Relaxed structures from a DFT study of CH3C(C)O adsorbed on Ru(0001)

They can include metastable forms and reference structures, such as a clean host or a free molecule. Learned potentials proposed many of the starting structures, and made any amorphous part.

A slab (C3H3ORu64), relaxed in rev-vdW-DF2 with the first 32 atoms held:
71
Lattice="10.8425 0 0 -5.4212 9.3898 0 0 0 25" pbc="T T F"
Ru 0 1.565 6
Ru 2.711 1.565 6
Ru 5.421 1.565 6
Ru 8.132 1.565 6
Ru -1.355 3.912 6
Ru 1.355 3.912 6
Ru 4.066 3.912 6
Ru 6.777 3.912 6
Ru -2.711 6.26 6
Ru 0 6.26 6
Ru 2.711 6.26 6
Ru 5.421 6.26 6
Ru -4.066 8.607 6
Ru -1.355 8.607 6
Ru 1.355 8.607 6
Ru 4.066 8.607 6
Ru 1.355 0.783 8.138
Ru 4.066 0.783 8.138
Ru 6.777 0.783 8.138
Ru 9.487 0.783 8.138
Ru 0 3.13 8.138
Ru 2.711 3.13 8.138
Ru 5.421 3.13 8.138
Ru 8.132 3.13 8.138
Ru -1.355 5.477 8.138
Ru 1.355 5.477 8.138
Ru 4.066 5.477 8.138
Ru 6.777 5.477 8.138
Ru -2.711 7.825 8.138
Ru 0 7.825 8.138
Ru 2.711 7.825 8.138
Ru 5.421 7.825 8.138
Ru 5.431 1.557 10.232
Ru 0.007 1.563 10.27
Ru 2.714 1.568 10.275
Ru 8.123 1.558 10.284
Ru -1.333 3.91 10.272
Ru 1.362 3.907 10.273
Ru 4.06 3.915 10.274
Ru 6.794 3.914 10.257
Ru 0.012 6.246 10.277
Ru -2.706 6.254 10.259
Ru 2.714 6.254 10.273
Ru 5.429 6.259 10.272
Ru -4.057 8.605 10.269
Ru -1.339 8.592 10.261
Ru 1.357 8.62 10.284
Ru 4.07 8.607 10.271
Ru 1.355 0.763 12.337
Ru 9.456 0.783 12.341
Ru 0.005 3.117 12.331
Ru 8.186 3.147 12.332
Ru 5.444 3.224 12.326
Ru -1.364 5.477 12.328
Ru 1.361 5.482 12.332
Ru 4.079 5.52 12.333
Ru 6.786 5.469 12.324
Ru -2.702 7.817 12.331
Ru 0.009 7.767 12.332
Ru 2.698 7.847 12.339
Ru 5.426 7.829 12.329
Ru 3.965 0.7 12.351
Ru 6.808 0.775 12.449
Ru 2.736 3.118 12.438
C 5.302 1.573 13.559
O 3.542 2.993 14.373
C 4.797 2.576 14.477
H 6.599 2.736 15.638
C 5.535 2.99 15.713
H 5.418 4.07 15.884
H 5.102 2.461 16.579

A slab (C3H3ORu64), relaxed in rev-vdW-DF2 with the first 32 atoms held:
71
Lattice="10.8425 0 0 -5.4212 9.3898 0 0 0 25" pbc="T T F"
Ru 0 1.565 6
Ru 2.711 1.565 6
Ru 5.421 1.565 6
Ru 8.132 1.565 6
Ru -1.355 3.912 6
Ru 1.355 3.912 6
Ru 4.066 3.912 6
Ru 6.777 3.912 6
Ru -2.711 6.26 6
Ru 0 6.26 6
Ru 2.711 6.26 6
Ru 5.421 6.26 6
Ru -4.066 8.607 6
Ru -1.355 8.607 6
Ru 1.355 8.607 6
Ru 4.066 8.607 6
Ru 1.355 0.783 8.138
Ru 4.066 0.783 8.138
Ru 6.777 0.783 8.138
Ru 9.487 0.783 8.138
Ru 0 3.13 8.138
Ru 2.711 3.13 8.138
Ru 5.421 3.13 8.138
Ru 8.132 3.13 8.138
Ru -1.355 5.477 8.138
Ru 1.355 5.477 8.138
Ru 4.066 5.477 8.138
Ru 6.777 5.477 8.138
Ru -2.711 7.825 8.138
Ru 0 7.825 8.138
Ru 2.711 7.825 8.138
Ru 5.421 7.825 8.138
Ru 0.01 1.557 10.274
Ru 2.717 1.561 10.253
Ru 5.416 1.565 10.287
Ru 8.136 1.559 10.272
Ru -1.358 3.914 10.267
Ru 1.368 3.908 10.274
Ru 4.072 3.909 10.262
Ru 6.788 3.91 10.27
Ru -2.703 6.251 10.27
Ru 0.007 6.26 10.272
Ru 2.716 6.255 10.267
Ru 5.427 6.257 10.265
Ru -4.06 8.604 10.262
Ru -1.358 8.612 10.287
Ru 1.359 8.605 10.263
Ru 4.073 8.605 10.267
Ru 6.797 0.79 12.327
Ru 9.497 0.779 12.337
Ru -0.027 3.145 12.326
Ru 8.126 3.118 12.329
Ru 5.467 3.161 12.328
Ru -1.348 5.488 12.329
Ru 1.363 5.47 12.337
Ru 4.061 5.459 12.333
Ru 6.771 5.481 12.329
Ru -2.714 7.769 12.328
Ru 0.004 7.803 12.327
Ru 2.714 7.823 12.328
Ru 5.435 7.838 12.333
Ru 1.257 0.726 12.394
Ru 4.143 0.738 12.433
Ru 2.711 3.243 12.394
C 2.565 1.649 13.567
O 4.261 0.671 14.658
C 3.166 1.298 14.825
C 2.623 1.599 16.176
H 1.638 1.12 16.288
H 2.467 2.683 16.277
H 3.307 1.239 16.954

A slab (C3H3ORu64), relaxed in rev-vdW-DF2 with the first 32 atoms held:
71
Lattice="10.8425 0 0 -5.4212 9.3898 0 0 0 25" pbc="T T F"
Ru 0 1.565 6
Ru 2.711 1.565 6
Ru 5.421 1.565 6
Ru 8.132 1.565 6
Ru -1.355 3.912 6
Ru 1.355 3.912 6
Ru 4.066 3.912 6
Ru 6.777 3.912 6
Ru -2.711 6.26 6
Ru 0 6.26 6
Ru 2.711 6.26 6
Ru 5.421 6.26 6
Ru -4.066 8.607 6
Ru -1.355 8.607 6
Ru 1.355 8.607 6
Ru 4.066 8.607 6
Ru 1.355 0.783 8.138
Ru 4.066 0.783 8.138
Ru 6.777 0.783 8.138
Ru 9.487 0.783 8.138
Ru 0 3.13 8.138
Ru 2.711 3.13 8.138
Ru 5.421 3.13 8.138
Ru 8.132 3.13 8.138
Ru -1.355 5.477 8.138
Ru 1.355 5.477 8.138
Ru 4.066 5.477 8.138
Ru 6.777 5.477 8.138
Ru -2.711 7.825 8.138
Ru 0 7.825 8.138
Ru 2.711 7.825 8.138
Ru 5.421 7.825 8.138
Ru 0.008 1.565 10.234
Ru 2.72 1.58 10.264
Ru 5.431 1.563 10.26
Ru 8.13 1.571 10.256
Ru -1.333 3.9 10.282
Ru 1.346 3.901 10.281
Ru 4.08 3.919 10.276
Ru 6.772 3.923 10.271
Ru -2.704 6.253 10.27
Ru 0.004 6.253 10.271
Ru 2.719 6.253 10.274
Ru 5.428 6.259 10.275
Ru -4.067 8.599 10.275
Ru -1.35 8.606 10.269
Ru 1.357 8.604 10.273
Ru 4.075 8.591 10.274
Ru 4.071 0.795 12.331
Ru 6.785 0.791 12.324
Ru 9.401 0.751 12.325
Ru 5.425 3.115 12.33
Ru 2.758 3.164 12.329
Ru 8.097 3.161 12.331
Ru -1.337 5.445 12.342
Ru 1.345 5.455 12.342
Ru 4.066 5.474 12.332
Ru 6.789 5.487 12.331
Ru -2.695 7.83 12.333
Ru -0.005 7.819 12.329
Ru 2.67 7.804 12.331
Ru 1.475 0.734 12.352
Ru 5.42 7.846 12.443
Ru -0.009 3.154 12.455
C 0.06 1.452 13.567
O 5.12 8.603 14.37
C 10.259 0.509 14.464
H 9.211 1.99 15.617
C 9.503 0.934 15.686
H 8.611 0.307 15.822
H 10.15 0.8 16.57

A slab (C3H3ORu64), relaxed in rev-vdW-DF2 with the first 32 atoms held:
71
Lattice="10.8425 0 0 -5.4212 9.3898 0 0 0 25" pbc="T T F"
Ru 0 1.565 6
Ru 2.711 1.565 6
Ru 5.421 1.565 6
Ru 8.132 1.565 6
Ru -1.355 3.912 6
Ru 1.355 3.912 6
Ru 4.066 3.912 6
Ru 6.777 3.912 6
Ru -2.711 6.26 6
Ru 0 6.26 6
Ru 2.711 6.26 6
Ru 5.421 6.26 6
Ru -4.066 8.607 6
Ru -1.355 8.607 6
Ru 1.355 8.607 6
Ru 4.066 8.607 6
Ru 1.355 0.783 8.138
Ru 4.066 0.783 8.138
Ru 6.777 0.783 8.138
Ru 9.487 0.783 8.138
Ru 0 3.13 8.138
Ru 2.711 3.13 8.138
Ru 5.421 3.13 8.138
Ru 8.132 3.13 8.138
Ru -1.355 5.477 8.138
Ru 1.355 5.477 8.138
Ru 4.066 5.477 8.138
Ru 6.777 5.477 8.138
Ru -2.711 7.825 8.138
Ru 0 7.825 8.138
Ru 2.711 7.825 8.138
Ru 5.421 7.825 8.138
Ru 0.012 1.564 10.245
Ru 2.711 1.559 10.276
Ru 5.429 1.563 10.269
Ru 8.131 1.555 10.268
Ru -1.35 3.898 10.268
Ru 1.367 3.901 10.288
Ru 4.08 3.909 10.275
Ru 6.783 3.911 10.275
Ru 5.428 6.245 10.27
Ru -2.706 6.253 10.271
Ru 0.005 6.251 10.269
Ru 2.712 6.258 10.269
Ru -4.064 8.608 10.27
Ru -1.35 8.607 10.266
Ru 1.364 8.602 10.267
Ru 4.071 8.592 10.255
Ru 4.062 0.784 12.337
Ru 6.759 0.766 12.328
Ru 5.435 3.123 12.328
Ru 2.751 3.154 12.332
Ru -1.347 5.51 12.324
Ru 1.37 5.49 12.335
Ru 4.063 5.477 12.329
Ru 6.774 5.5 12.327
Ru 0.002 7.833 12.323
Ru 2.715 7.827 12.33
Ru 5.425 7.776 12.324
Ru -2.72 7.853 12.333
Ru 1.427 0.724 12.419
Ru 9.426 0.748 12.359
Ru 8.137 3.115 12.391
Ru -0.009 3.25 12.418
C 0.08 1.528 13.583
O -1.505 3.089 14.148
C 9.769 1.777 14.368
C 9.305 1.125 15.626
H 9.656 0.086 15.674
H 8.207 1.14 15.686
H 9.704 1.68 16.492

A slab (C3H3ORu64), relaxed in rev-vdW-DF2 with the first 32 atoms held:
71
Lattice="10.8425 0 0 -5.4212 9.3898 0 0 0 25" pbc="T T F"
Ru 0 1.565 6
Ru 2.711 1.565 6
Ru 5.421 1.565 6
Ru 8.132 1.565 6
Ru -1.355 3.912 6
Ru 1.355 3.912 6
Ru 4.066 3.912 6
Ru 6.777 3.912 6
Ru -2.711 6.26 6
Ru 0 6.26 6
Ru 2.711 6.26 6
Ru 5.421 6.26 6
Ru -4.066 8.607 6
Ru -1.355 8.607 6
Ru 1.355 8.607 6
Ru 4.066 8.607 6
Ru 1.355 0.783 8.138
Ru 4.066 0.783 8.138
Ru 6.777 0.783 8.138
Ru 9.487 0.783 8.138
Ru 0 3.13 8.138
Ru 2.711 3.13 8.138
Ru 5.421 3.13 8.138
Ru 8.132 3.13 8.138
Ru -1.355 5.477 8.138
Ru 1.355 5.477 8.138
Ru 4.066 5.477 8.138
Ru 6.777 5.477 8.138
Ru -2.711 7.825 8.138
Ru 0 7.825 8.138
Ru 2.711 7.825 8.138
Ru 5.421 7.825 8.138
Ru 0.007 1.561 10.246
Ru 2.712 1.563 10.282
Ru 5.43 1.562 10.269
Ru 8.149 1.557 10.278
Ru -1.345 3.904 10.271
Ru 1.358 3.906 10.278
Ru 4.078 3.911 10.275
Ru 6.771 3.914 10.269
Ru 5.428 6.245 10.27
Ru -2.704 6.254 10.264
Ru 0.006 6.256 10.27
Ru 2.719 6.256 10.268
Ru -4.065 8.606 10.273
Ru -1.349 8.604 10.269
Ru 1.362 8.605 10.27
Ru 4.074 8.614 10.275
Ru 4.057 0.782 12.336
Ru 6.802 0.784 12.338
Ru 2.745 3.148 12.344
Ru 5.425 3.114 12.333
Ru 8.097 3.149 12.328
Ru -1.349 5.459 12.335
Ru 1.353 5.471 12.335
Ru 4.062 5.482 12.331
Ru 6.792 5.485 12.332
Ru -2.722 7.835 12.334
Ru 0.005 7.824 12.329
Ru 2.726 7.84 12.337
Ru 5.422 7.776 12.329
Ru 1.438 0.733 12.382
Ru 9.422 0.742 12.415
Ru 0 3.227 12.386
C 0.031 1.579 13.557
C 0.273 1.732 15.03
O 1.269 2.322 15.433
H 9.096 1.539 15.721
H 10.032 0.041 15.769
C 10.091 1.126 15.951
H -0.487 1.322 16.996
